Relaxed structures from a DFT study of In on B's site in Al7BN8 (Cm)

They can include metastable forms and reference structures, such as a clean host or a free molecule. Learned potentials proposed many of the starting structures, and made any amorphous part.

A periodic cell (Al42B5InN48), relaxed in r2SCAN:
96
Lattice="9.7657 0 0.0055 4.8829 -9.1373 0.0027 -0.0177 0 -10.5579" pbc="T T T"
Al 0.004 -0.001 -10.551
Al 5.003 -6.082 -10.541
N 12.901 -6.093 -10.539
Al 9.886 -3.056 -10.538
N 8.019 -3.045 -10.542
N 3.117 0 -10.51
Al 5.001 0 -10.541
Al 7.371 -7.57 -9.72
N 10.401 -7.586 -9.683
Al 12.256 -7.588 -9.677
Al 2.489 -1.568 -9.722
N 5.518 -1.551 -9.686
Al 7.373 -1.55 -9.68
N 5.486 -7.629 -9.628
Al 2.485 -4.623 -9.644
N 10.368 -4.597 -9.623
N 5.486 -4.54 -9.626
Al 7.368 -4.516 -9.641
N 10.37 -1.509 -9.626
N 8.061 -7.368 -8.006
N 3.18 -1.772 -8.009
Al 4.839 -7.568 -7.876
Al 9.921 -7.552 -7.899
Al 4.941 -4.593 -7.852
Al 5.039 -1.584 -7.902
Al 9.722 -1.568 -7.873
N 12.712 -7.483 -7.809
N 3.03 -4.77 -7.795
Al 9.824 -4.544 -7.848
N 7.913 -4.369 -7.792
N 7.83 -1.654 -7.813
N 5.297 -9.136 -7.012
N 5.537 -6.108 -6.997
N 10.595 -6.056 -6.993
B 12.205 -6.089 -7.005
Al 7.378 -5.986 -6.993
Al 2.495 -3.153 -6.996
N 5.713 -3.08 -6.996
B 7.322 -3.05 -7.007
N 10.419 -3.029 -6.995
In 2.535 -0.001 -7.026
N 5.447 0 -6.989
Al 7.344 -0.001 -6.972
N 12.758 -6.098 -5.393
N 7.876 -3.041 -5.397
Al 4.885 -6.099 -5.274
N 8.003 -6.099 -5.255
Al 5.003 -3.052 -5.252
N 3.121 -3.04 -5.258
Al 9.768 -3.038 -5.271
Al 9.886 -6.085 -5.249
Al 0.013 0 -5.211
Al 4.95 0 -5.179
N 7.919 0 -5.218
N 3.1 -0.001 -4.984
N 5.502 -4.6 -4.362
Al 7.382 -4.589 -4.369
Al 2.5 -4.55 -4.372
N 10.384 -4.537 -4.359
N 5.486 -7.599 -4.345
N 10.4 -7.598 -4.324
Al 12.257 -7.621 -4.336
Al 7.374 -7.545 -4.261
Al 2.491 -1.593 -4.264
N 5.518 -1.539 -4.327
Al 7.375 -1.517 -4.339
N 10.369 -1.538 -4.343
Al 4.959 -7.624 -2.561
Al 9.847 -7.587 -2.557
Al 4.964 -4.565 -2.586
Al 9.846 -4.573 -2.583
Al 4.964 -1.551 -2.56
Al 9.842 -1.514 -2.559
N 12.814 -7.743 -2.502
N 7.931 -7.45 -2.455
N 7.932 -4.682 -2.536
N 3.05 -4.457 -2.539
N 3.047 -1.689 -2.458
N 7.933 -1.396 -2.505
N 5.712 -6.086 -1.734
B 7.359 -6.071 -1.709
N 10.441 -6.073 -1.711
Al 12.278 -6.087 -1.703
B 2.476 -3.068 -1.711
N 5.558 -3.063 -1.714
Al 7.395 -3.051 -1.706
N 10.595 -3.051 -1.731
N 0.677 0 -1.711
Al 2.515 -0.001 -1.693
N 5.708 0.001 -1.74
B 7.352 -0.001 -1.719
N 7.87 -6.04 -0.16
N 2.988 -3.099 -0.163
N 7.893 -0.001 -0.128
Al 9.772 -6.08 -0.005
Al 4.888 -3.057 -0.008

A periodic cell (Al42B5InN48, charge +2), relaxed in r2SCAN:
96
Lattice="9.7657 0 0.0055 4.8829 -9.1373 0.0027 -0.0177 0 -10.5579" pbc="T T T"
N 7.993 -9.099 -10.537
Al 9.885 -9.13 -10.529
Al 14.619 -9.119 -10.539
Al 4.995 -6.064 -10.544
N 12.899 -6.079 -10.528
Al 4.874 -3.058 -10.543
Al 9.855 -3.062 -10.538
N 7.997 -3.014 -10.537
Al 2.403 -1.521 -9.972
Al 7.369 -7.504 -9.79
N 10.392 -7.569 -9.708
Al 12.235 -7.57 -9.69
Al 7.319 -1.544 -9.655
N 5.491 -7.617 -9.633
Al 2.475 -4.615 -9.624
N 10.36 -4.589 -9.628
N 5.497 -4.539 -9.62
Al 7.372 -4.494 -9.641
N 5.417 -1.546 -9.602
N 10.382 -1.502 -9.614
N 8.109 -7.222 -8.099
Al 4.775 -7.486 -7.913
Al 9.969 -7.512 -7.917
Al 9.838 -4.516 -7.85
Al 9.696 -1.579 -7.87
N 12.699 -7.398 -7.833
N 3.046 -4.683 -7.793
Al 4.952 -4.554 -7.848
N 7.934 -4.318 -7.798
N 7.821 -1.645 -7.815
Al 5.145 -1.51 -7.764
In 7.167 -8.823 -7.246
N 3.336 -1.494 -7.139
N 5.146 -9.094 -7.039
Al 12.333 -9.084 -6.977
N 10.484 -9.04 -7.023
N 5.54 -6.089 -6.999
B 12.187 -6.075 -7
N 10.603 -6.015 -6.992
Al 7.378 -5.906 -7.023
N 5.74 -3.082 -6.961
B 7.336 -3.039 -7.003
N 10.443 -3.001 -6.985
Al 2.499 -3.165 -6.838
N 3.249 -0.613 -5.648
N 12.739 -6.16 -5.375
N 7.897 -3.042 -5.396
Al 4.864 -6.112 -5.281
N 8.005 -6.092 -5.29
Al 9.888 -6.111 -5.263
Al 9.775 -3.058 -5.262
Al 5.035 -0.084 -5.296
Al 5.003 -3.107 -5.221
N 7.928 -0.021 -5.197
Al 9.77 -0.03 -5.196
N 3.139 -3.239 -5.141
N 10.319 -7.673 -4.358
N 5.516 -7.635 -4.356
Al 7.39 -4.556 -4.377
Al 12.212 -7.67 -4.333
N 5.524 -4.652 -4.34
Al 12.231 -4.666 -4.296
N 10.359 -4.574 -4.346
Al 2.496 -1.746 -4.314
N 5.532 -1.575 -4.326
N 10.396 -1.551 -4.345
Al 7.382 -1.536 -4.331
Al 7.304 -7.327 -4.184
Al 4.935 -7.637 -2.552
Al 9.858 -7.623 -2.565
Al 4.955 -4.562 -2.575
Al 9.828 -4.59 -2.577
Al 4.968 -1.554 -2.568
Al 9.844 -1.52 -2.561
N 12.796 -7.749 -2.505
N 7.951 -7.493 -2.491
N 7.913 -4.683 -2.539
N 3.036 -4.469 -2.487
N 3.046 -1.665 -2.499
N 7.937 -1.399 -2.499
Al 7.385 -9.131 -1.746
N 5.708 -6.09 -1.741
N 10.431 -6.095 -1.732
Al 12.264 -6.103 -1.68
B 7.332 -5.993 -1.701
B 2.451 -3.114 -1.739
N 5.544 -3.059 -1.697
N 10.593 -3.059 -1.727
Al 7.38 -3.038 -1.703
N 0.667 -0.006 -1.699
N 5.709 -0.021 -1.729
B 7.342 -0.021 -1.716
N 7.871 -5.999 -0.209
N 2.995 -3.095 -0.139
N 7.866 -0.006 -0.107
Al 9.773 -6.069 -0.024

A periodic cell (Al42B5InN48, charge -2), relaxed in r2SCAN:
96
Lattice="9.7657 0 0.0055 4.8829 -9.1373 0.0027 -0.0177 0 -10.5579" pbc="T T T"
Al 9.856 -9.122 -10.537
Al 4.977 -6.098 -10.54
N 12.874 -6.084 -10.525
N 3.09 -0.009 -10.491
Al 7.368 -1.546 -9.75
Al 7.354 -7.586 -9.683
N 10.378 -7.575 -9.667
Al 7.364 -4.518 -9.712
Al 2.481 -1.579 -9.715
N 5.506 -1.543 -9.706
N 5.468 -7.638 -9.615
Al 12.234 -7.571 -9.648
Al 2.479 -4.608 -9.639
N 10.366 -4.587 -9.622
N 5.478 -4.549 -9.648
N 10.364 -1.516 -9.623
N 8.045 -7.386 -7.967
N 3.165 -1.768 -7.999
Al 4.827 -7.57 -7.865
Al 9.906 -7.555 -7.882
Al 4.935 -4.595 -7.87
N 7.902 -4.388 -7.875
Al 5.03 -1.585 -7.921
N 7.818 -1.64 -7.891
Al 9.704 -1.581 -7.873
N 12.702 -7.481 -7.785
N 3.023 -4.767 -7.791
Al 9.811 -4.536 -7.848
B 7.321 -3.055 -7.082
N 5.533 -6.104 -7.001
N 10.586 -6.056 -6.988
B 12.204 -6.093 -6.988
Al 7.379 -5.961 -6.978
Al 2.482 -3.153 -6.976
N 5.688 -3.084 -7.043
N 10.406 -3.031 -6.971
N 0.395 -0.004 -7.013
In 2.517 -0.014 -6.993
N 5.447 -0.008 -6.991
Al 7.347 -0.032 -6.961
N 7.838 -3.038 -5.616
N 12.767 -6.104 -5.391
Al 4.903 -6.088 -5.264
Al 5.034 -3.052 -5.263
N 3.136 -3.038 -5.252
N 7.997 -6.053 -5.233
Al 9.876 -6.08 -5.239
Al 9.698 -3.037 -5.213
Al -0.004 -0.004 -5.203
Al 4.977 -0.013 -5.167
N 7.907 -0.043 -5.196
N 8.001 -9.127 -4.969
N 5.521 -4.593 -4.365
N 10.407 -4.552 -4.366
Al 2.508 -4.549 -4.359
N 10.396 -1.516 -4.359
N 5.483 -7.6 -4.345
N 10.397 -7.597 -4.321
Al 12.256 -7.64 -4.326
Al 7.446 -4.452 -4.289
Al 7.441 -1.654 -4.259
Al 2.502 -1.589 -4.251
N 5.54 -1.548 -4.327
Al 7.377 -7.521 -4.247
Al 4.934 -7.65 -2.556
Al 9.822 -7.561 -2.55
Al 5.003 -4.576 -2.584
Al 9.742 -4.503 -2.612
Al 9.736 -1.583 -2.594
Al 5.003 -1.538 -2.557
N 12.795 -7.667 -2.496
N 3.075 -4.44 -2.53
N 7.912 -7.523 -2.438
N 7.861 -4.902 -2.437
N 3.072 -1.696 -2.45
N 7.865 -1.177 -2.405
Al 7.474 -3.05 -1.909
N 10.551 -9.087 -1.718
B 12.22 -9.06 -1.695
N 5.674 -6.136 -1.714
B 7.347 -6.146 -1.685
N 10.413 -6.03 -1.722
Al 12.252 -6.041 -1.703
B 2.491 -3.067 -1.713
N 5.594 -3.063 -1.734
N 10.635 -3.05 -1.718
N 0.649 -0.043 -1.722
Al 2.489 -0.043 -1.687
N 3.011 -3.097 -0.153
N 12.762 -9.083 -0.084
N 7.859 -6.093 -0.123
N 8.031 -3.044 -0.07
Al 9.757 -6.071 -0.012
Al 4.914 -3.058 -0.039
Al 9.893 -3.054 -0.001
Al 0.005 -0.009 0

A periodic cell (Al42B5InN48, charge -4), relaxed in r2SCAN:
96
Lattice="9.7657 0 0.0055 4.8829 -9.1373 0.0027 -0.0177 0 -10.5579" pbc="T T T"
N 3.069 0.001 -10.475
Al 4.952 -0.001 -10.541
Al 7.349 -7.576 -9.673
N 10.369 -7.583 -9.689
Al 12.232 -7.575 -9.715
Al 2.476 -4.604 -9.705
Al 7.359 -4.534 -9.703
Al 2.466 -1.562 -9.676
N 5.487 -1.555 -9.693
Al 7.35 -1.562 -9.72
N 5.466 -7.63 -9.612
N 5.477 -4.557 -9.646
N 10.36 -4.579 -9.644
N 10.349 -1.506 -9.611
N 8.033 -7.387 -7.956
N 3.152 -1.751 -7.96
Al 4.815 -7.555 -7.861
Al 9.899 -7.556 -7.901
N 12.694 -7.497 -7.869
N 3.016 -4.749 -7.876
Al 4.925 -4.604 -7.867
Al 9.808 -4.534 -7.866
N 7.899 -4.391 -7.874
Al 5.017 -1.581 -7.905
N 7.813 -1.64 -7.874
Al 9.698 -1.581 -7.86
B 12.206 -6.095 -7.08
B 7.324 -3.044 -7.084
N 5.524 -6.1 -6.972
N 10.565 -6.054 -7.043
Al 7.369 -5.956 -6.953
Al 2.488 -3.182 -6.958
N 5.684 -3.082 -7.046
N 10.409 -3.036 -6.973
N 0.381 0.001 -7.012
In 2.504 -0.001 -6.954
N 5.455 0 -6.993
Al 7.358 -0.002 -6.949
N 12.732 -6.112 -5.629
N 7.852 -3.026 -5.635
Al 9.921 -6.079 -5.255
Al 5.04 -3.059 -5.258
Al 4.825 -6.086 -5.19
N 8.03 -6.05 -5.226
N 3.148 -3.087 -5.231
Al 9.711 -3.052 -5.193
Al 5.02 -0.001 -5.154
N 7.903 -0.002 -5.167
Al 9.754 -0.001 -5.189
N 3.153 -0.001 -4.953
N 5.526 -7.625 -4.364
N 5.566 -4.573 -4.375
N 10.45 -4.563 -4.373
N 10.408 -1.516 -4.361
N 10.43 -7.586 -4.319
Al 12.332 -7.492 -4.253
Al 2.593 -4.701 -4.281
Al 7.474 -4.435 -4.276
Al 7.45 -1.652 -4.253
N 5.547 -1.552 -4.321
Al 7.401 -7.521 -4.239
Al 2.517 -1.618 -4.243
Al 4.853 -7.579 -2.594
Al 4.901 -4.637 -2.626
Al 9.786 -4.505 -2.621
Al 4.983 -1.565 -2.551
Al 9.739 -1.553 -2.589
Al 9.868 -7.575 -2.549
N 12.736 -7.868 -2.375
N 7.944 -7.509 -2.43
N 7.899 -4.9 -2.42
N 3.015 -4.239 -2.423
N 3.056 -1.63 -2.434
N 7.86 -1.268 -2.376
Al 12.333 -6.046 -1.89
Al 7.449 -3.092 -1.896
N 5.513 -9.134 -1.729
N 5.716 -6.136 -1.701
B 7.364 -6.141 -1.679
N 10.454 -6.032 -1.741
N 5.569 -3.107 -1.745
B 2.479 -2.997 -1.683
N 10.595 -3.002 -1.7
Al 2.47 0.001 -1.685
N 5.646 -0.002 -1.706
B 7.339 0 -1.667
N 7.881 -6.093 -0.109
N 2.997 -3.045 -0.113
N 12.754 -9.136 -0.05
Al 14.641 -9.136 0.002
Al 4.986 -6.098 0.001
Al 9.782 -6.068 -0.043
N 12.89 -6.083 -0.041
Al 4.899 -3.07 -0.047
N 8.007 -3.055 -0.045
Al 9.868 -3.039 0.003

A periodic cell (Al42B5InN48, charge -3, atomic moments summing to 0.4 μB), relaxed in r2SCAN:
96
Lattice="9.7657 0 0.0055 4.8829 -9.1373 0.0027 -0.0177 0 -10.5579" pbc="T T T"
N 7.961 -9.133 -10.48
Al 9.853 -3.04 -10.545
Al 4.962 -0.008 -10.541
Al 7.355 -7.568 -9.69
N 10.379 -7.589 -9.696
Al 12.241 -7.584 -9.731
Al 2.479 -4.612 -9.71
Al 7.36 -4.534 -9.669
Al 2.469 -1.557 -9.681
N 5.491 -1.558 -9.682
Al 7.35 -1.562 -9.686
N 5.472 -7.625 -9.618
N 5.479 -4.554 -9.635
N 10.36 -4.583 -9.645
N 10.35 -1.503 -9.613
N 8.04 -7.38 -7.974
N 3.156 -1.752 -7.964
Al 4.817 -7.555 -7.868
Al 9.905 -7.555 -7.91
N 12.697 -7.496 -7.878
N 3.017 -4.75 -7.877
Al 4.926 -4.602 -7.86
Al 9.813 -4.539 -7.867
Al 5.019 -1.581 -7.896
Al 9.703 -1.574 -7.862
N 7.902 -4.381 -7.834
N 7.816 -1.647 -7.835
B 12.206 -6.09 -7.08
N 5.27 -9.134 -7.01
In 7.393 -9.132 -6.969
N 10.334 -9.134 -6.989
Al 12.236 -9.123 -6.954
N 5.523 -6.102 -6.973
N 10.567 -6.054 -7.042
Al 7.367 -5.97 -6.963
Al 2.492 -3.18 -6.969
N 5.693 -3.081 -7.02
B 7.323 -3.045 -7.039
N 10.412 -3.034 -6.985
N 12.728 -6.106 -5.621
N 7.867 -3.028 -5.537
Al 9.919 -6.085 -5.258
Al 5.016 -3.059 -5.251
Al 4.875 -9.134 -5.197
Al 9.883 -9.133 -5.158
N 12.786 -9.118 -5.178
Al 4.822 -6.092 -5.202
N 8.024 -6.073 -5.236
N 3.131 -3.087 -5.232
Al 9.749 -3.051 -5.228
N 3.137 -0.006 -4.961
N 5.52 -7.623 -4.362
N 5.549 -4.577 -4.372
N 10.426 -4.557 -4.368
N 10.385 -1.524 -4.352
N 10.426 -7.589 -4.322
Al 12.328 -7.488 -4.255
Al 2.578 -4.695 -4.285
Al 7.437 -4.511 -4.317
Al 7.414 -1.574 -4.294
N 5.533 -1.548 -4.322
Al 7.394 -7.535 -4.242
Al 2.504 -1.617 -4.247
Al 4.854 -7.567 -2.595
Al 9.878 -7.588 -2.551
Al 4.88 -4.636 -2.621
Al 9.836 -4.534 -2.601
Al 4.959 -1.57 -2.553
Al 9.782 -1.519 -2.57
N 7.926 -4.815 -2.461
N 12.742 -7.911 -2.389
N 7.951 -7.476 -2.437
N 2.998 -4.238 -2.43
N 3.04 -1.624 -2.438
N 7.888 -1.355 -2.427
Al 12.345 -6.067 -1.898
Al 7.408 -3.095 -1.796
N 5.523 -9.114 -1.724
Al 7.363 -9.115 -1.684
N 5.732 -6.112 -1.71
B 7.371 -6.106 -1.693
N 10.465 -6.052 -1.736
N 5.55 -3.106 -1.736
B 2.474 -2.995 -1.685
N 10.574 -3.002 -1.705
N 5.657 -0.027 -1.714
B 7.341 -0.041 -1.682
N 7.887 -6.069 -0.127
N 12.901 -6.088 -0.054
N 2.987 -3.045 -0.12
N 7.874 -0.025 -0.072
Al 4.881 -9.132 0
Al 4.997 -6.091 -0.001
Al 9.789 -6.074 -0.04
Al 4.887 -3.068 -0.031
N 8.005 -3.054 -0.008

A periodic cell (Al42B5InN48, charge -1, atomic moments summing to 0.4 μB), relaxed in r2SCAN:
96
Lattice="9.7657 0 0.0055 4.8829 -9.1373 0.0027 -0.0177 0 -10.5579" pbc="T T T"
Al -0.008 -0.005 -10.555
Al 9.866 -9.129 -10.538
Al 4.986 -6.09 -10.541
N 12.884 -6.088 -10.532
Al 9.877 -3.055 -10.546
N 3.099 -0.005 -10.5
Al 7.359 -7.577 -9.702
N 10.386 -7.58 -9.675
Al 12.242 -7.579 -9.662
Al 7.362 -4.517 -9.678
Al 2.482 -1.574 -9.719
N 5.509 -1.547 -9.697
Al 7.367 -1.548 -9.715
N 5.473 -7.633 -9.622
Al 2.479 -4.614 -9.642
N 10.364 -4.592 -9.622
N 5.478 -4.544 -9.637
N 10.363 -1.512 -9.623
N 8.05 -7.379 -7.986
N 3.168 -1.77 -8.005
Al 4.829 -7.569 -7.871
Al 9.91 -7.554 -7.891
Al 4.935 -4.593 -7.862
Al 5.031 -1.585 -7.912
N 7.82 -1.648 -7.853
Al 9.709 -1.575 -7.873
N 12.703 -7.48 -7.796
N 3.023 -4.769 -7.793
Al 9.814 -4.54 -7.849
N 7.904 -4.378 -7.836
N 5.531 -6.106 -6.999
N 10.587 -6.057 -6.991
B 12.201 -6.091 -6.999
Al 7.375 -5.974 -6.988
Al 2.485 -3.153 -6.986
N 5.696 -3.082 -7.019
B 7.318 -3.054 -7.042
N 10.409 -3.03 -6.982
N 0.4 -0.001 -7.015
In 2.523 -0.008 -7.008
N 5.444 -0.005 -6.99
Al 7.342 -0.017 -6.968
N 7.852 -3.041 -5.518
N 12.76 -6.1 -5.391
Al 4.892 -6.093 -5.269
Al 5.014 -3.052 -5.258
N 3.124 -3.04 -5.254
N 7.996 -6.078 -5.245
Al 9.878 -6.085 -5.245
Al 9.731 -3.038 -5.242
Al 0.001 0.001 -5.208
Al 4.961 -0.008 -5.173
N 7.909 -0.022 -5.207
N 7.989 -9.134 -4.974
Al 2.499 -4.55 -4.365
N 5.51 -4.596 -4.364
N 10.39 -4.547 -4.364
N 10.377 -1.525 -4.352
N 5.481 -7.599 -4.345
N 10.395 -7.599 -4.322
Al 12.253 -7.63 -4.33
Al 7.372 -7.535 -4.254
Al 7.411 -4.529 -4.334
Al 2.492 -1.591 -4.257
Al 7.406 -1.581 -4.301
N 5.528 -1.545 -4.326
Al 4.942 -7.637 -2.558
Al 9.83 -7.574 -2.553
Al 4.98 -4.571 -2.585
Al 9.792 -4.537 -2.597
Al 4.979 -1.543 -2.558
Al 9.786 -1.548 -2.575
N 12.8 -7.702 -2.498
N 7.89 -4.811 -2.48
N 3.06 -4.448 -2.535
N 3.056 -1.694 -2.454
N 7.917 -7.488 -2.446
N 7.892 -1.266 -2.445
Al 7.435 -3.049 -1.808
N 10.566 -9.11 -1.727
B 12.225 -9.099 -1.705
N 5.688 -6.111 -1.724
B 7.35 -6.107 -1.699
Al 12.262 -6.063 -1.703
N 10.424 -6.05 -1.717
B 2.481 -3.067 -1.711
N 5.576 -3.063 -1.727
N 10.612 -3.05 -1.721
N 0.66 -0.022 -1.717
Al 2.499 -0.022 -1.69
N 2.998 -3.098 -0.159
N 12.765 -9.108 -0.103
N 7.861 -6.067 -0.141
Al 9.761 -6.075 -0.009
Al 4.901 -3.057 -0.025
N 8.03 -3.044 -0.03

A periodic cell (Al42B5InN48, charge -2), relaxed in r2SCAN:
96
Lattice="9.7657 0 0.0055 4.8829 -9.1373 0.0027 -0.0177 0 -10.5579" pbc="T T T"
Al 5.039 -6.1 -10.539
N 12.927 -6.109 -10.516
Al 4.888 -3.095 -10.536
N 8.016 -3.111 -10.503
Al 9.886 -3.084 -10.509
Al 0.023 -0.022 -10.527
N 3.134 0.001 -10.504
Al 5.019 -0.028 -10.526
Al 9.665 -6.128 -10.444
N 10.47 -7.651 -9.682
Al 12.296 -7.614 -9.652
Al 7.411 -7.545 -9.656
Al 2.498 -1.568 -9.681
N 5.515 -1.58 -9.668
N 5.502 -7.644 -9.615
Al 7.441 -4.661 -9.555
Al 2.491 -4.638 -9.614
N 5.517 -4.576 -9.603
N 10.394 -4.604 -9.615
Al 7.371 -1.599 -9.647
N 10.369 -1.531 -9.605
N 8.416 -6.438 -8.51
N 3.157 -1.821 -7.98
Al 9.87 -7.497 -7.928
Al 9.71 -4.661 -7.868
Al 4.994 -1.564 -7.881
Al 4.883 -7.613 -7.845
N 12.753 -7.477 -7.786
N 3.053 -4.792 -7.766
Al 4.959 -4.586 -7.832
N 7.802 -1.619 -7.791
Al 9.704 -1.621 -7.843
N 7.835 -4.206 -7.681
In 7.414 -8.986 -7.15
N 10.334 -9.103 -6.989
N 5.559 -6.118 -6.99
N 10.65 -6.08 -6.957
B 12.225 -6.105 -6.997
Al 7.406 -5.942 -7.042
Al 2.463 -3.182 -6.984
N 10.383 -3.108 -6.989
N 5.671 -3.04 -6.961
B 7.285 -2.982 -6.981
N 0.333 -0.068 -6.977
Al 12.244 -9.115 -6.949
Al 4.895 -6.121 -5.267
N 8.013 -6.11 -5.285
N 12.778 -6.119 -5.346
Al 9.749 -3.068 -5.262
N 7.858 -3.012 -5.337
Al 9.898 -6.104 -5.243
N 3.094 -3.072 -5.233
Al 4.973 -3.055 -5.236
Al 4.918 -0.009 -5.191
N 7.897 -0.011 -5.175
Al 9.763 -0.039 -5.191
N 3.075 -0.052 -5.009
N 5.498 -4.609 -4.363
Al 7.381 -4.592 -4.388
N 5.482 -7.629 -4.347
Al 7.375 -7.589 -4.316
N 10.386 -7.615 -4.301
Al 12.243 -7.635 -4.306
Al 2.49 -4.576 -4.346
N 10.378 -4.564 -4.329
Al 2.475 -1.609 -4.265
N 10.354 -1.571 -4.316
N 5.494 -1.544 -4.307
Al 7.352 -1.522 -4.294
Al 4.947 -7.649 -2.564
N 7.92 -4.693 -2.574
Al 4.948 -4.586 -2.587
N 12.803 -7.766 -2.474
Al 9.831 -7.6 -2.531
N 7.913 -7.482 -2.512
Al 9.833 -4.609 -2.549
N 3.036 -4.48 -2.514
Al 4.949 -1.571 -2.541
Al 9.837 -1.541 -2.535
N 7.924 -1.422 -2.463
N 3.034 -1.711 -2.444
N 5.674 -6.109 -1.768
B 7.342 -6.103 -1.763
Al 12.255 -6.111 -1.658
B 2.475 -3.083 -1.683
N 5.551 -3.091 -1.702
Al 7.393 -3.102 -1.672
N 10.586 -3.073 -1.708
N 0.675 -0.018 -1.7
Al 2.516 -0.003 -1.685
N 5.705 -0.027 -1.727
B 7.356 -0.033 -1.69
N 10.415 -6.101 -1.647
N 7.807 -6.082 -0.317
N 2.999 -3.107 -0.148
N 7.913 -0.043 -0.106

A periodic cell (Al42B5InN48, charge -3, atomic moments summing to 0.4 μB), relaxed in r2SCAN:
96
Lattice="9.7657 0 0.0055 4.8829 -9.1373 0.0027 -0.0177 0 -10.5579" pbc="T T T"
Al 5.037 -6.085 -10.552
N 8.014 -9.117 -10.495
Al 9.692 -6.109 -10.48
Al 4.895 -3.082 -10.536
N 8.015 -3.106 -10.49
Al 9.884 -3.061 -10.511
Al 0.023 -0.006 -10.53
Al 5.015 -0.019 -10.526
N 10.464 -7.634 -9.695
Al 12.296 -7.599 -9.691
Al 7.418 -7.519 -9.671
Al 2.496 -4.623 -9.656
N 5.515 -1.567 -9.657
Al 2.502 -1.545 -9.662
N 5.512 -7.624 -9.621
N 5.532 -4.568 -9.608
N 10.396 -4.586 -9.629
Al 7.373 -1.594 -9.63
N 10.373 -1.513 -9.599
Al 7.459 -4.669 -9.547
N 8.4 -6.407 -8.518
N 3.158 -1.787 -7.956
Al 4.883 -7.588 -7.854
Al 9.861 -7.475 -7.941
Al 9.718 -4.641 -7.876
Al 4.996 -1.543 -7.87
N 12.759 -7.467 -7.837
N 3.058 -4.762 -7.82
Al 4.964 -4.57 -7.84
N 7.808 -1.6 -7.775
Al 9.71 -1.598 -7.838
N 7.844 -4.184 -7.672
In 7.426 -8.955 -7.139
N 10.344 -9.078 -6.993
N 5.565 -6.099 -6.99
N 10.647 -6.06 -6.985
B 12.24 -6.083 -7.03
Al 7.41 -5.922 -7.036
Al 2.476 -3.177 -6.98
N 10.394 -3.088 -6.993
N 5.676 -3.022 -6.959
B 7.298 -2.96 -6.969
N 0.345 -0.042 -6.981
Al 12.255 -9.076 -6.948
N 12.776 -6.099 -5.5
Al 4.879 -6.104 -5.259
N 8.027 -6.09 -5.283
Al 9.921 -6.086 -5.254
Al 9.771 -3.054 -5.26
N 7.873 -2.986 -5.333
Al 9.825 -9.121 -5.185
N 12.781 -9.099 -5.161
N 3.099 -3.08 -5.222
Al 4.975 -3.039 -5.232
Al 9.763 -0.016 -5.194
N 3.095 -0.039 -5.007
N 5.496 -7.617 -4.354
N 5.508 -4.588 -4.367
Al 7.39 -4.571 -4.386
Al 7.387 -7.575 -4.317
N 10.408 -7.593 -4.307
Al 12.29 -7.535 -4.266
Al 2.532 -4.633 -4.309
N 10.397 -4.549 -4.334
Al 2.488 -1.602 -4.261
N 5.502 -1.526 -4.307
Al 7.363 -1.488 -4.29
N 10.363 -1.549 -4.319
Al 4.914 -7.613 -2.575
N 7.939 -4.684 -2.576
Al 4.918 -4.589 -2.594
Al 9.86 -4.587 -2.555
Al 9.857 -7.591 -2.538
N 7.932 -7.464 -2.517
N 3.024 -4.331 -2.458
Al 4.95 -1.562 -2.538
Al 9.838 -1.518 -2.533
N 7.929 -1.445 -2.459
N 12.791 -7.884 -2.413
N 3.038 -1.657 -2.438
N 5.697 -6.094 -1.766
B 7.361 -6.086 -1.773
Al 12.305 -6.097 -1.777
N 5.56 -9.125 -1.7
Al 7.401 -9.106 -1.685
N 10.444 -6.086 -1.669
N 5.555 -3.087 -1.703
Al 7.397 -3.107 -1.668
B 2.49 -3.035 -1.675
N 10.581 -3.037 -1.701
B 7.368 -0.054 -1.677
N 5.698 -0.033 -1.718
N 7.831 -6.068 -0.331
N 3.006 -3.064 -0.126
N 7.915 -0.057 -0.084
N 12.945 -6.095 -0.014
